Relaxed surfaces of Zr3Mg2N5 (Immm)

Miller indices refer to the conventional cell with roughly a = 4.5 Å, b = 3.2 Å, c = 15.9 Å. A slab's termination, or an adsorbate's site, needn't be the most stable one. Unless it was free, the lattice is the bulk crystal's, which may come from another functional.

A (015) slab (10 Mg, 25 N and 15 Zr atoms), relaxed in PBEsol:
50
Lattice="4.4479 0 0 -2.2239 11.285 0 0 0 24.1392" pbc="T T F"
N 2.224 4.511 7.509
N 0 11.208 7.499
N 0 2.249 7.608
Zr 0 4.495 7.622
Mg 2.224 6.692 7.611
N 0 6.778 7.618
Zr 0 9.018 7.614
N 2.224 9.063 7.562
Zr 0 0.065 7.662
Mg 2.224 2.298 7.664
N 0 4.517 9.746
N 0 9.01 9.732
N 0 0.009 9.761
Zr 0 2.26 9.847
N 2.224 2.255 9.848
Mg 2.224 4.457 9.776
Zr 0 6.751 9.815
Zr 2.224 9.029 9.845
Mg 2.224 0.066 9.869
N 2.224 6.776 9.855
Mg 2.224 2.205 12.009
N 2.224 9.019 12.043
Zr 0 0 12.07
N 2.224 0 12.07
N 0 2.266 12.096
Zr 0 4.491 12.062
N 2.224 4.528 12.074
N 0 6.757 12.065
Zr 2.224 6.794 12.078
Mg 0 9.08 12.13
Zr 0 2.256 14.294
N 0 4.509 14.284
Zr 2.224 4.534 14.324
N 0 9.03 14.291
Zr 2.224 9.025 14.292
Mg 0 11.219 14.27
N 2.224 2.275 14.407
Mg 0 6.828 14.363
N 2.224 6.768 14.393
N 2.224 11.276 14.378
Zr 2.224 2.267 16.525
N 2.224 4.507 16.521
Mg 0 4.593 16.529
Zr 2.224 6.79 16.517
Mg 0 8.987 16.475
N 2.224 9.036 16.532
Zr 2.224 11.22 16.477
N 2.224 0.077 16.64
N 0 2.222 16.577
N 0 6.774 16.631

A (100) slab (10 Mg, 25 N and 15 Zr atoms), relaxed in PBEsol:
50
Lattice="3.1919 0 0 0 15.9591 0 0 0 23.8958" pbc="T T F"
N 1.596 1.587 7.466
Mg 0 6.498 7.48
Mg 0 9.461 7.48
N 1.596 14.372 7.466
Zr 0 3.172 7.604
N 1.596 4.663 7.554
N 1.596 7.98 7.559
N 1.596 11.296 7.554
Zr 0 12.787 7.604
Zr 0 0 7.657
N 0 0 9.7
Mg 1.596 1.565 9.745
N 0 3.19 9.689
Zr 1.596 4.882 9.727
N 0 6.367 9.743
Zr 1.596 7.98 9.683
N 0 9.592 9.743
Zr 1.596 11.077 9.727
N 0 12.769 9.689
Mg 1.596 14.394 9.745
Zr 0 0 11.948
N 1.596 1.593 11.948
Zr 0 3.158 11.948
N 1.596 4.693 11.948
Mg 0 6.504 11.948
N 1.596 7.98 11.948
Mg 0 9.455 11.948
N 1.596 11.266 11.948
Zr 0 12.801 11.948
N 1.596 14.366 11.948
N 0 0 14.196
Mg 1.596 1.565 14.151
N 0 3.19 14.207
Zr 1.596 4.882 14.169
N 0 6.367 14.153
Zr 1.596 7.98 14.213
N 0 9.592 14.153
Zr 1.596 11.077 14.169
N 0 12.769 14.207
Mg 1.596 14.394 14.151
Zr 0 0 16.238
Zr 0 3.172 16.292
N 1.596 4.663 16.342
N 1.596 7.98 16.336
N 1.596 11.296 16.342
Zr 0 12.787 16.292
N 1.596 1.587 16.43
Mg 0 6.498 16.415
Mg 0 9.461 16.415
N 1.596 14.372 16.43

A (101) slab (6 Mg, 15 N and 9 Zr atoms), relaxed in PBEsol with the first 12 atoms held:
30
Lattice="3.1919 0 0 1.596 8.2837 0 0 0 27.3924" pbc="T T F"
Mg 3.192 7.419 11.323
N 1.596 5.764 11.785
Zr 3.192 4.231 12.212
N 1.596 2.741 12.627
Zr 3.192 1.194 13.058
N 3.192 7.931 13.489
Zr 1.596 6.441 13.905
N 3.192 4.908 14.332
Mg 1.596 3.253 14.793
N 3.192 1.791 15.2
Mg 1.596 0.33 15.608
N 1.596 6.958 16.069
N 1.596 4.324 7.682
Zr 3.192 3.074 7.996
N 1.596 1.453 8.34
Zr 3.192 0.056 8.926
N 3.192 6.812 9.22
Zr 1.596 5.291 9.503
N 3.192 3.695 10.027
Mg 1.596 2.133 10.511
N 3.192 0.618 10.898
Zr 3.192 5.361 16.472
N 1.596 3.902 16.884
Zr 3.192 2.376 17.354
N 1.596 0.808 17.85
Zr 1.596 7.533 18.122
N 3.192 6.125 18.543
Mg 1.596 4.532 19.059
N 3.192 3.082 19.413
Mg 1.596 1.883 19.892

A (013) slab (8 Mg, 20 N and 12 Zr atoms), relaxed in PBEsol:
40
Lattice="4.4479 0 0 -2.2239 9.3058 0 0 0 25.4411" pbc="T T F"
Zr 0 7.304 7.514
N 2.224 7.431 7.513
N 0 5.41 8.109
Mg 2.224 5.327 8.193
N 2.224 3.25 8.594
Zr 0 3.225 8.74
N 0 1.106 9.187
Mg 2.224 1.212 9.262
N 0 8.136 9.423
Zr 2.224 8.277 9.552
Zr 0 5.977 10.314
N 2.224 6.006 10.294
N 0 3.818 10.776
Mg 2.224 3.765 10.823
Zr 0 1.606 11.381
N 2.224 1.624 11.376
N 2.224 8.745 11.814
Mg 0 8.83 11.957
N 0 6.577 12.426
Zr 2.224 6.631 12.417
Zr 0 4.317 13.024
N 2.224 4.371 13.015
Mg 2.224 2.118 13.484
N 0 2.203 13.627
Zr 0 0.037 14.061
N 2.224 0.018 14.065
Mg 0 7.183 14.618
N 2.224 7.131 14.665
N 0 4.942 15.147
Zr 2.224 4.971 15.127
Zr 0 2.671 15.889
N 2.224 2.812 16.018
Mg 2.224 0.43 16.179
N 0 0.536 16.254
Zr 2.224 7.723 16.702
N 0 7.699 16.847
Mg 0 5.621 17.248
N 2.224 5.538 17.333
N 0 3.517 17.928
Zr 2.224 3.645 17.927
